Relaxed structures from a DFT study of interstitial H near the interface of amorphous HfO2 on amorphous InGaZnO4

They can include metastable forms and reference structures, such as a clean host or a free molecule. Learned potentials proposed many of the starting structures, and made any amorphous part.

A periodic cell (Ga20HHf40In20O160Zn20, net moment 1 μB), relaxed in HSE06:
261
Lattice="11 0 0 0 11 0 0 0 26.3517" pbc="T T T"
O 7.91 0.951 0.05
O 5.971 8.365 0.079
In 1.656 9.287 0.203
O 4.211 5.719 0.385
O 5.184 0.043 0.463
Ga 0.897 4.246 0.746
O 10.329 5.469 0.712
O 3.36 8.259 0.66
In 9.513 2.082 0.932
Zn 5.241 1.988 1.034
O 0.145 7.888 1.104
Zn 6.933 7.389 1.532
O 7.625 9.694 1.511
O 7.153 5.329 1.659
In 4.833 9.505 1.809
O 0.745 10.226 1.849
In 1.896 0.983 1.948
In 9.675 9.465 1.871
O 0.787 2.78 2.02
O 1.779 5.317 2.019
Zn 7.273 0.514 2.107
Ga 8.993 5.437 2.118
O 3.659 2.101 2.237
In 3.606 6.522 2.219
O 8.733 7.353 2.296
O 6.645 2.354 2.382
Ga 0.637 6.754 2.49
O 9.265 0.776 2.635
O 9.238 3.603 2.586
O 5.309 7.679 2.778
O 3.22 10.404 2.825
Zn 2.985 3.701 3.02
Zn 6.198 4.152 2.963
O 1.989 7.778 3.121
O 5.851 10.778 3.398
O 4.5 4.872 3.46
O 10.422 5.868 3.577
Ga 1.666 9.57 3.56
Zn 4.261 0.884 3.744
In 0.096 3.817 3.773
Zn 8.173 2.434 3.887
O 10.223 9.203 3.921
O 1.209 0.539 4.084
In 9.018 7.505 4.514
In 10.182 0.278 4.578
O 7.546 5.91 4.604
O 1.961 3.935 4.659
In 5.696 7.067 4.771
Ga 6.803 10.289 4.87
O 3.594 6.698 5.034
O 7.198 8.55 4.99
O 6.766 3.204 5.059
O 8.165 0.577 5.223
O 10.143 2.627 5.156
O 3.743 1.663 5.431
O 2.054 9.379 5.405
In 3.551 4.72 5.725
Ga 7.192 4.731 5.981
In 2.012 0.544 6.083
Zn 5.447 2.073 6.139
Ga 2.934 7.958 6.149
O 5.938 10.998 6.345
O 5.53 5.458 6.424
O 9.854 7.449 6.468
O 10.945 10.71 6.488
O 4.694 8.347 6.755
Zn 0.295 8.764 6.778
Ga 10.649 3.058 6.887
Ga 7.818 0.924 7.06
O 8.325 4.841 7.435
O 1.744 7.444 7.426
O 1.016 1.914 7.516
O 0.054 4.752 7.496
Ga 4.82 10.039 7.456
Ga 9.724 6.062 7.626
O 9.26 2.135 7.75
O 6.596 2.166 7.72
O 3.082 10.595 7.699
O 3.124 4.41 7.804
Zn 5.406 6.84 7.828
O 8.483 10.575 8.114
Zn 1.694 5.689 8.241
In 10.433 0.417 8.448
Zn 2.262 2.752 8.688
O 7.084 7.267 8.709
O 0.491 9.538 8.843
In 7.976 3.38 9.013
O 5.712 10.258 9.03
O 4.14 2.464 9.208
In 7.529 9.161 9.254
Ga 2.296 9.926 9.266
Zn 5.695 1.233 9.366
O 4.46 6.217 9.447
O 10.141 6.718 9.421
Ga 4.504 4.304 9.491
O 3.583 8.771 9.928
O 6.384 4.492 9.954
Ga 10.751 8.411 10.115
O 2.001 5.671 10.266
O 2.174 0.346 10.353
O 10.039 1.012 10.4
O 7.191 1.987 10.403
O 1.579 2.859 10.645
O 9.237 3.955 10.642
In 6.316 6.555 10.564
Ga 3.041 7.15 10.688
O 9.14 9.125 10.705
Ga 9.571 5.718 10.877
Ga 4.836 9.787 11.02
O 6.391 8.677 11.149
O 5.127 0.572 11.236
In 3.454 1.77 11.24
O 1.235 8.166 11.163
Zn 0.658 0.934 11.406
O 4.336 3.753 11.425
In 8.337 0.675 11.46
Ga 1.458 4.449 11.514
O 8.115 6.43 11.728
Zn 6.378 3.26 11.754
O 4.304 6.605 12.049
O 10.872 5.216 12.26
In 8.29 8.591 12.61
O 3.998 9.348 12.628
O 0.33 10.406 12.62
In 9.589 3.427 12.724
Ga 4.096 4.951 12.881
O 7.947 2.227 12.993
Ga 0.957 8.723 12.959
O 2.342 4.086 13.147
O 8.044 10.627 13.195
O 3.029 1.174 13.254
O 0.169 2.183 13.258
Zn 5.227 8.032 13.252
O 5.927 4.445 13.399
O 1.626 6.985 13.5
O 10.169 7.956 13.504
Zn 7.342 5.833 13.741
O 6.976 7.674 13.859
Zn 10.718 0.249 14.127
Zn 3.434 10.422 14.092
O 9.112 4.948 14.154
Hf 10.775 6.255 14.228
Hf 1.96 2.388 14.295
O 1.8 9.192 14.725
Hf 7.804 1.063 14.803
O 3.937 5.52 14.756
Hf 2.8 7.247 15.129
O 4.553 8.191 15.124
O 6.164 2.363 15.38
O 9.481 0.288 15.535
Hf 5.286 4.193 15.496
O 1.11 0.824 15.601
O 8.966 2.669 15.639
O 3.561 2.724 15.73
O 1.285 5.893 15.718
H 0.977 4.381 15.863
O 6.532 10.88 15.887
O 1.067 3.393 15.961
O 6.839 5.365 15.998
O 3.968 10.676 15.966
O 9.928 6.226 16.197
Hf 8.798 4.544 16.35
Hf 5.601 9.129 16.527
Hf 5.02 1.227 16.651
Hf 1.236 9.967 16.668
O 7.319 8.139 16.762
Hf 10.515 1.787 16.875
O 2.313 7.946 17.019
O 10.772 8.504 16.994
Hf 2.546 3.398 17.528
O 4.818 4.162 17.482
Hf 0.617 6.718 17.483
O 10.259 3.841 17.596
O 4.906 7.508 17.782
O 10.743 10.902 17.781
Hf 8.876 8.743 17.855
O 7.852 4.569 18.15
Hf 6.505 6.24 18.055
O 6.241 1.532 18.238
O 2.387 10.269 18.215
O 3.765 1.976 18.308
O 1.304 2.058 18.316
O 9.162 1.768 18.38
O 1.99 5.167 18.419
O 5.107 9.974 18.415
O 8.001 10.319 18.52
O 7.991 7.28 19.005
Hf 3.474 8.514 18.957
O 10.524 6.15 19.088
Hf 5.537 3.239 19.292
Hf 9.346 3.588 19.409
O 1.579 7.759 19.509
Hf 9.66 0.256 19.608
Hf 2.616 0.778 19.619
O 5.674 5.447 19.639
Hf 6.314 0.018 19.737
O 9.954 8.923 19.784
O 7.307 3.041 20.246
Hf 1.187 5.641 20.29
O 0.628 0.115 20.46
O 4.91 1.335 20.479
O 3.045 9.939 20.538
O 0.324 3.917 20.593
Hf 9.224 6.933 20.605
O 4.163 7.612 20.624
O 9.794 1.982 20.759
O 4.253 3.777 20.753
O 8.841 5.002 20.814
O 8.042 0.082 20.881
Hf 0.764 9.101 20.971
O 2.36 1.962 21.278
O 5.985 9.743 21.419
Hf 4.545 5.736 21.527
O 0.07 6.997 21.586
Hf 0.452 2.161 21.825
O 2.403 5.857 21.858
O 8.026 7.735 21.963
Hf 7.597 3.849 22.076
O 6.366 5.397 22.217
Hf 4.21 2.305 22.316
Hf 4.146 9.182 22.266
O 10.109 9.561 22.417
Hf 7.891 9.726 22.394
O 2.03 8.622 22.489
O 4.086 0.187 22.821
O 6.223 2.545 22.96
O 4.967 7.395 23.115
O 4.072 4.258 23.164
O 8.839 2.716 23.313
O 0.676 0.737 23.392
O 8.512 5.253 23.352
Hf 1.435 6.907 23.376
O 0.487 3.307 23.501
Hf 7.107 6.742 23.664
O 8.526 0.04 23.958
O 7.15 8.793 24.072
O 3.314 2.06 24.288
Hf 10.415 10.36 24.322
Hf 9.807 4.175 24.427
O 10.907 6.004 24.421
O 3.851 9.251 24.5
O 6.136 0.278 24.562
Hf 7.388 1.888 24.586
O 2.83 6.319 24.615
O 0.587 8.569 24.824
Hf 4.145 0.195 24.881
O 5.769 5.77 24.899
Hf 1.266 1.937 24.996
Hf 3.99 4.296 25.147
Hf 4.434 7.385 25.349
O 8.257 6.656 25.46
O 8.278 3.487 25.682
O 10.834 0.662 25.838
O 5.539 3.063 25.781
Hf 10.075 7.224 25.829
Hf 7.268 9.953 25.798
O 9.31 9.246 25.857
O 10.801 3.142 25.971
O 2.247 3.635 25.977
O 2.394 0.358 26.119
Zn 6.846 4.732 26.204

A periodic cell (Ga40HHf80In40O320Zn40, charge +1), relaxed in HSE06:
521
Lattice="11 11 0 -11 11 0 0 0 26.3517" pbc="T T T"
O -4.926 8.409 0.092
O 6.06 8.435 0.128
O -3.061 12.084 0.069
O 7.91 12.091 0.063
In -9.267 9.331 0.226
In 1.719 9.322 0.272
O 4.351 5.754 0.446
O 4.36 16.742 0.414
O -5.794 11.077 0.467
O 5.208 11.11 0.488
O -7.553 8.292 0.647
Ga 0.856 4.332 0.703
O 3.439 8.302 0.683
Ga 0.857 15.327 0.717
O -0.613 16.597 0.824
In -1.419 2.131 0.922
O -0.628 5.598 0.865
Zn -5.779 13.015 1.008
Zn 5.245 13.048 1.017
In -1.373 13.083 0.957
O 0.18 7.968 1.139
O 0.227 18.957 1.098
O -3.329 9.79 1.516
O 7.687 9.81 1.513
Zn -4.029 7.49 1.589
Zn 6.975 7.465 1.574
O -3.82 5.423 1.682
O -3.803 16.407 1.668
In -6.158 9.57 1.816
In 4.863 9.58 1.818
O -10.256 10.286 1.842
In -1.302 9.505 1.898
O 0.742 10.294 1.881
In -9.122 12.03 1.906
In 1.903 12.036 1.922
In -1.286 20.52 1.856
O 0.75 2.833 1.972
O 1.833 5.374 1.959
O 0.742 13.818 1.976
O 1.843 16.354 1.98
Zn -3.727 11.597 2.064
Zn 7.288 11.612 2.083
Ga -2.003 5.51 2.216
In 3.631 6.624 2.214
O -7.368 13.14 2.195
O 3.652 13.164 2.21
Ga -1.983 16.503 2.183
In 3.64 17.606 2.182
O -2.234 7.44 2.334
O -2.212 18.443 2.287
O -4.402 13.402 2.391
O 6.604 13.419 2.409
Ga 0.648 6.766 2.474
Ga 0.668 17.767 2.455
O -1.767 3.672 2.625
O -1.755 14.664 2.621
O -1.75 11.868 2.702
O 9.26 11.89 2.685
O -5.652 7.75 2.772
O 5.367 7.754 2.768
O -7.8 10.441 2.815
O 3.219 10.457 2.82
Zn 2.938 3.781 2.856
Zn 2.97 14.793 2.907
Zn -4.789 15.208 2.909
Zn 6.206 15.221 2.926
O 1.981 7.831 3.115
O 2.002 18.823 3.099
O 4.502 4.879 3.432
O -5.145 10.829 3.399
O 5.867 10.841 3.406
O 4.515 15.912 3.472
O -0.54 5.927 3.633
Ga -9.372 9.609 3.56
Ga 1.651 9.628 3.567
O -0.53 16.921 3.598
Zn -6.758 11.928 3.695
Zn 4.261 11.945 3.715
In 0.095 3.845 3.78
Zn -2.834 13.447 3.847
In 0.106 14.842 3.788
Zn 8.174 13.469 3.881
O -0.686 20.278 3.911
O -0.726 9.272 3.954
O -9.795 11.61 4.083
O 1.214 11.617 4.104
O 1.986 4.023 4.547
O -3.337 16.988 4.514
In -1.882 18.587 4.496
O -3.348 5.967 4.565
In -1.901 7.575 4.552
In -0.81 11.349 4.614
In 10.184 11.352 4.6
O 1.993 15.011 4.581
In -5.222 7.159 4.735
In 5.811 7.2 4.727
O 3.7 6.854 4.903
Ga -4.168 10.357 4.855
Ga 6.845 10.381 4.864
O -3.738 8.623 4.99
O 7.301 8.652 4.979
O -4.213 14.274 5.03
O 3.671 17.839 4.958
O 6.786 14.265 5.075
O -0.843 2.664 5.179
O -0.802 13.639 5.185
O -2.829 11.639 5.254
O 8.182 11.66 5.265
O -8.957 9.429 5.412
O 2.079 9.456 5.406
O -7.251 12.698 5.381
O 3.753 12.703 5.407
In 3.652 4.845 5.47
In 3.62 15.844 5.56
Ga -3.756 4.807 5.938
Ga -3.736 15.822 5.88
Zn -5.559 13.15 6.043
Ga -8.015 8.028 6.127
Ga 3.01 8.037 6.081
In -8.989 11.622 6.056
In 2.023 11.62 6.082
Zn 5.439 13.154 6.099
O -5.382 5.613 6.32
O -5.027 11.069 6.34
O 5.977 11.089 6.342
O -5.356 16.629 6.281
O -1.088 18.483 6.439
O -1.122 7.487 6.518
O -0.041 10.716 6.507
O -0.054 21.741 6.501
O -6.273 8.479 6.732
O 4.749 8.495 6.686
Zn 0.365 8.773 6.772
Zn 0.358 19.791 6.758
Ga -0.401 3.062 6.924
Ga -0.374 14.041 6.935
Ga -3.277 11.956 7.092
Ga 7.739 11.972 7.113
O 1.814 7.437 7.318
O 0.025 4.773 7.438
O 0.066 15.752 7.417
O -2.671 15.884 7.382
O 1.803 18.426 7.376
O 0.987 1.942 7.511
O 3.293 4.505 7.468
O -2.711 4.886 7.464
Ga -6.152 10.148 7.473
Ga 4.859 10.151 7.472
O 0.991 12.91 7.589
O 3.282 15.508 7.577
Ga -1.242 17.082 7.57
Ga -1.291 6.092 7.663
Zn -5.483 6.972 7.728
Zn 5.572 7.002 7.682
O -7.892 10.717 7.665
O 3.113 10.701 7.697
O -4.544 13.235 7.7
O 6.478 13.234 7.746
O -1.803 2.176 7.803
O -1.815 13.149 7.751
Zn 1.731 5.608 7.959
O -2.575 10.598 8.118
O 8.452 10.601 8.107
Zn 1.73 16.609 8.087
In -0.618 11.372 8.428
In 10.394 11.387 8.456
O -3.848 7.304 8.696
O 7.175 7.296 8.681
O 0.545 20.509 8.817
O 0.553 9.503 8.855
In -3.199 14.446 8.91
In -3.197 3.442 8.989
O 5.731 10.393 9.041
Zn 2.004 2.269 9.062
Ga 4.252 4.556 9.101
O -5.307 10.427 9.062
Zn 2.028 13.259 9.146
O 4.495 6.446 9.185
Ga -8.682 10.004 9.207
Ga 2.334 9.992 9.242
In -3.488 9.202 9.297
In 7.532 9.201 9.28
Ga 4.189 15.527 9.27
O 4.487 17.438 9.274
O -0.782 17.656 9.316
O -0.842 6.631 9.432
Zn -5.524 12.432 9.42
Zn 5.52 12.373 9.481
O 3.935 13.674 9.544
O -7.102 13.752 9.506
O 2.34 5.464 9.949
O -4.913 15.467 9.906
O -7.422 8.915 9.956
O 3.598 8.904 9.991
O 6.093 15.493 10.023
Ga -0.168 8.319 10.101
O 2.382 16.396 10.107
Ga -0.144 19.318 10.062
O -8.915 11.509 10.169
O 2.14 11.466 10.264
O -3.83 12.936 10.276
O 7.178 12.951 10.342
O -0.9 11.922 10.386
O 10.123 11.866 10.434
In -4.708 6.605 10.532
In 6.283 6.576 10.506
Ga 3.123 7.144 10.471
O -1.96 14.927 10.544
Ga 3.116 18.153 10.523
O -1.784 9.047 10.634
O -1.778 19.966 10.603
O 1.27 2.815 10.802
O -2.104 3.96 10.804
Ga -1.416 16.665 10.753
Ga -1.449 5.673 10.925
O 1.347 13.747 10.932
Ga -6.155 9.923 11.02
O 1.354 18.877 11.048
O 1.349 7.867 11.061
O 6.443 8.74 11.091
O -4.613 8.79 11.093
Ga 4.878 9.808 11.117
In -2.658 11.64 11.338
O 5.012 11.628 11.301
O -6.052 11.763 11.261
Ga 1.613 4.49 11.35
In 8.372 11.699 11.42
Zn 0.65 11.623 11.546
In -7.72 12.939 11.471
Zn -10.317 11.582 11.63
In 3.384 12.836 11.551
Ga 1.678 15.404 11.616
O -2.895 17.355 11.585
O -2.906 6.494 11.676
Zn -4.33 14.247 11.682
Zn 6.894 14.432 11.744
O 4.472 6.681 11.785
O -6.492 6.746 11.893
O -0.039 16.201 11.88
O 0.005 5.168 11.979
O 3.471 14.908 12.124
O 3.176 3.97 12.261
In -1.149 14.216 12.416
O 0.296 9.953 12.539
In -2.493 19.385 12.521
O 0.197 20.894 12.52
In -2.46 8.477 12.609
In -1.098 3.234 12.733
O -6.867 9.482 12.683
O 4.196 9.371 12.796
Ga 4.324 5.224 12.86
Ga 1.011 8.307 12.936
O -3.059 13.15 12.867
Ga 4.437 16.203 12.876
Ga 0.981 19.311 12.925
O -2.967 10.517 12.991
O 8.101 10.485 13.043
O -8.639 11.965 13.013
O 7.94 13.163 12.964
O -5.024 15.376 13.079
O -0.19 12.584 13.194
O 6.157 15.556 13.201
O -0.262 1.489 13.348
O -0.667 7.496 13.322
Zn -5.597 8.233 13.272
O 2.687 12.027 13.328
O -0.682 18.469 13.342
O 1.914 17.719 13.433
O 1.949 6.698 13.465
Zn 5.502 8.258 13.523
O 1.159 14.934 13.56
Zn -3.435 16.66 13.624
Zn -3.38 5.899 13.748
O 7.166 7.534 13.799
O -3.89 7.749 13.924
Zn 10.13 10.64 13.926
O -1.687 15.584 13.92
O 0.775 3.76 14.014
O -1.778 4.754 14.013
Zn -7.85 10.386 14.004
Zn -0.61 10.73 13.986
Hf 0.123 16.705 14.085
Hf 0.205 5.719 14.172
Zn 3.261 10.327 14.163
Hf 1.478 13.161 14.439
Hf 1.51 1.878 14.601
Hf -3.517 11.968 14.579
O 4.218 5.596 14.676
O 1.81 8.876 14.739
Hf 7.42 12.016 14.675
O 4.131 16.48 14.693
O 1.847 19.895 14.76
O -6.391 8.142 15.146
O 5.718 13.298 15.142
Hf 2.875 18.116 15.224
H 2.636 4.192 15.308
Hf 2.957 7.21 15.262
O 4.685 8.263 15.346
O -5.256 13.132 15.266
O -1.982 10.905 15.358
O -10.535 11.05 15.421
O 8.83 10.88 15.484
O 0.696 11.303 15.505
O -7.867 11.617 15.544
Hf -5.604 15.096 15.469
Hf 5.534 15.261 15.455
O -3.858 16.015 15.534
O 2.977 3.34 15.636
O -4.823 10.654 15.587
O -2.379 2.444 15.699
O 6.042 10.861 15.727
O -2.471 13.351 15.671
O -3.82 5.299 15.791
O 1.63 5.731 15.82
O 2.947 13.662 15.833
O 1.533 16.649 15.772
O -0.836 6.079 15.932
O -0.923 16.99 15.862
O 0.249 13.745 15.97
O 3.34 10.742 16.085
Hf -2.026 15.314 16.128
Hf -1.973 4.424 16.193
O 0.627 2.26 16.389
Hf -5.088 8.782 16.48
Hf 4.51 12.275 16.549
Hf -1.017 1.101 16.61
Hf -0.955 12.196 16.566
Hf 1.295 9.741 16.738
Hf -6.199 11.803 16.678
Hf 1.099 20.614 16.727
Hf 5.78 9.089 16.803
O 7.431 8.047 16.947
O -3.37 7.957 16.967
O 2.378 7.882 17.149
O 2.31 18.829 17.113
O -0.335 19.191 17.133
O -0.203 8.268 17.208
O 5.265 15.235 17.37
O -5.668 15.35 17.41
Hf 0.475 17.327 17.39
O -0.162 4.271 17.509
Hf 0.57 6.408 17.452
Hf 1.735 14.322 17.47
Hf 1.824 3.337 17.618
O -0.2 15.316 17.605
O -5.851 7.406 17.836
O -6.183 9.982 17.75
O -0.541 10.619 17.805
O 5.022 7.441 17.939
O 10.424 10.551 17.86
O -2.804 15.674 17.913
O -2.725 4.612 18.009
O 5.83 12.469 18.068
O -7.485 13.144 18.112
Hf -4.209 6.114 18.202
Hf -1.96 8.783 18.209
O -8.783 10.36 18.17
O -4.991 12.49 18.157
Hf -4.373 17.128 18.199
Hf -2.068 19.741 18.161
O -1.7 12.978 18.287
O 3.424 13.247 18.276
O -1.617 1.926 18.352
O 2.221 10.272 18.384
O 2.022 16.151 18.501
O 2.051 5.175 18.567
O 5.06 9.944 18.555
O 7.902 10.404 18.603
O -3.055 10.423 18.701
O 0.979 12.972 18.675
Hf -7.489 8.537 18.891
Hf 3.506 8.524 19.043
O 1.126 2.238 19.072
Hf -5.765 14.215 19.189
Hf 5.183 14.197 19.177
O -2.965 18.201 19.234
Hf -1.084 3.736 19.299
O -0.426 6.066 19.308
O -2.862 7.189 19.275
Hf -1.203 14.78 19.272
O -0.448 17.159 19.296
Hf -1.238 11.444 19.645
O -5.169 5.28 19.705
O 1.635 7.785 19.714
Hf 9.644 11.382 19.703
Hf -8.373 11.85 19.664
Hf 2.53 11.847 19.717
O 1.658 18.854 19.675
Hf 6.283 11.265 19.787
O -5.214 16.309 19.758
Hf -4.462 11.467 19.932
O -1.002 9.057 20.002
O -1.11 19.922 19.994
O 6.81 13.481 20.197
O -4.112 13.585 20.265
Hf 1.361 16.812 20.333
Hf 1.374 5.804 20.409
O -7.732 9.978 20.41
O -6.373 12.345 20.352
O 4.525 12.284 20.398
O -2.339 4.692 20.524
O -6.711 7.61 20.537
O -2.418 15.798 20.457
O 2.976 9.931 20.646
O -10.45 11.097 20.571
O 0.556 11.191 20.65
O 4.225 7.601 20.684
O -1.241 13.242 20.711
O 0.391 15.1 20.719
O -1.25 2.162 20.776
O 0.393 4.105 20.826
O -6.879 14.828 20.785
O 4.139 14.842 20.791
Hf -1.738 6.584 20.947
Hf -1.78 17.678 20.885
O 8.082 11.178 20.967
Hf 0.795 9.143 21.077
O -2.747 11.28 21.05
Hf 0.674 20.094 21.052
O -4.896 9.96 21.368
O -8.647 12.893 21.45
O 2.251 13.039 21.404
O 5.976 9.913 21.47
Hf 4.675 16.744 21.546
Hf 4.638 5.731 21.619
O 0.134 18.032 21.733
Hf 0.458 2.244 21.834
Hf -3.484 3.536 21.75
O 0.148 7.024 21.751
Hf -3.383 14.663 21.846
O -3.023 7.803 21.882
Hf 0.372 13.305 21.905
O 2.551 16.98 21.928
O -3.063 18.811 21.918
O 2.532 5.93 22.02
Hf -6.748 9.23 22.148
O -4.492 5.217 22.261
Hf 4.168 9.23 22.283
Hf -6.829 13.342 22.342
Hf 4.106 13.354 22.335
O -4.529 16.244 22.314
Hf -3.003 9.748 22.394
Hf 7.872 9.771 22.424
O 2.124 19.728 22.479
O 2.076 8.685 22.632
O -0.871 9.536 22.61
O -0.93 20.55 22.563
O -6.858 11.209 22.805
O -2.12 16.489 22.804
O -2.068 5.588 22.856
O 4.02 11.238 22.864
O 6.139 13.443 22.902
O -4.762 13.472 22.914
O -5.887 7.409 23.005
O 5.07 7.395 23.109
O 4.149 4.279 23.229
O -2.147 13.832 23.234
O 4.13 15.309 23.2
O -2.306 2.87 23.255
O 0.599 0.814 23.434
Hf 1.571 18.012 23.41
O 0.412 3.366 23.518
Hf 1.525 6.965 23.479
O 0.592 11.851 23.471
Hf -3.759 6.726 23.55
O 0.47 14.441 23.554
Hf -3.772 17.726 23.587
O -2.449 11.096 24.036
O 8.509 11.093 24.027
O -3.744 8.787 24.085
O 7.218 8.769 24.134
Hf -1.301 4.382 24.329
O -7.735 13.068 24.279
O 3.267 13.135 24.322
Hf -0.562 10.414 24.412
Hf 10.402 10.43 24.368
Hf -1.281 15.431 24.354
O -7.027 9.256 24.458
O 3.97 9.284 24.52
Hf -3.579 12.954 24.546
O 0.112 17.056 24.52
O 0.077 6.013 24.586
O -4.848 11.336 24.594
O 6.127 11.326 24.59
Hf 7.299 13.021 24.592
O 2.949 6.362 24.718
O 2.964 17.37 24.663
Hf -6.848 11.216 24.845
O -5.132 5.864 24.863
O 0.633 8.622 24.921
Hf 4.133 11.253 24.887
O -5.111 16.877 24.924
O 0.653 19.652 24.853
Hf 1.214 2.043 24.985
Hf 1.216 13.07 25.013
Hf 3.979 4.387 25.201
O -2.528 6.398 25.242
Hf 3.986 15.372 25.16
O -2.456 17.384 25.187
Hf -6.42 7.448 25.308
Hf 4.579 7.448 25.341
O -2.826 14.662 25.475
O -2.786 3.652 25.566
O 5.553 14.101 25.749
Hf -3.704 10.025 25.786
Hf 7.292 10.045 25.794
O -5.499 14.129 25.807
Hf -0.807 18.29 25.819
O -0.177 0.785 25.918
O -0.274 3.314 25.922
Hf -0.852 7.265 25.862
O -1.686 9.242 25.893
O -0.294 14.305 25.936
O -1.675 20.242 25.879
O 2.24 3.688 25.987
O -0.158 11.775 25.954
O 2.238 14.718 25.998
O -8.597 11.362 26.105
O 2.396 11.38 26.137
Zn -4.169 4.848 26.228
Zn -4.222 15.75 26.256
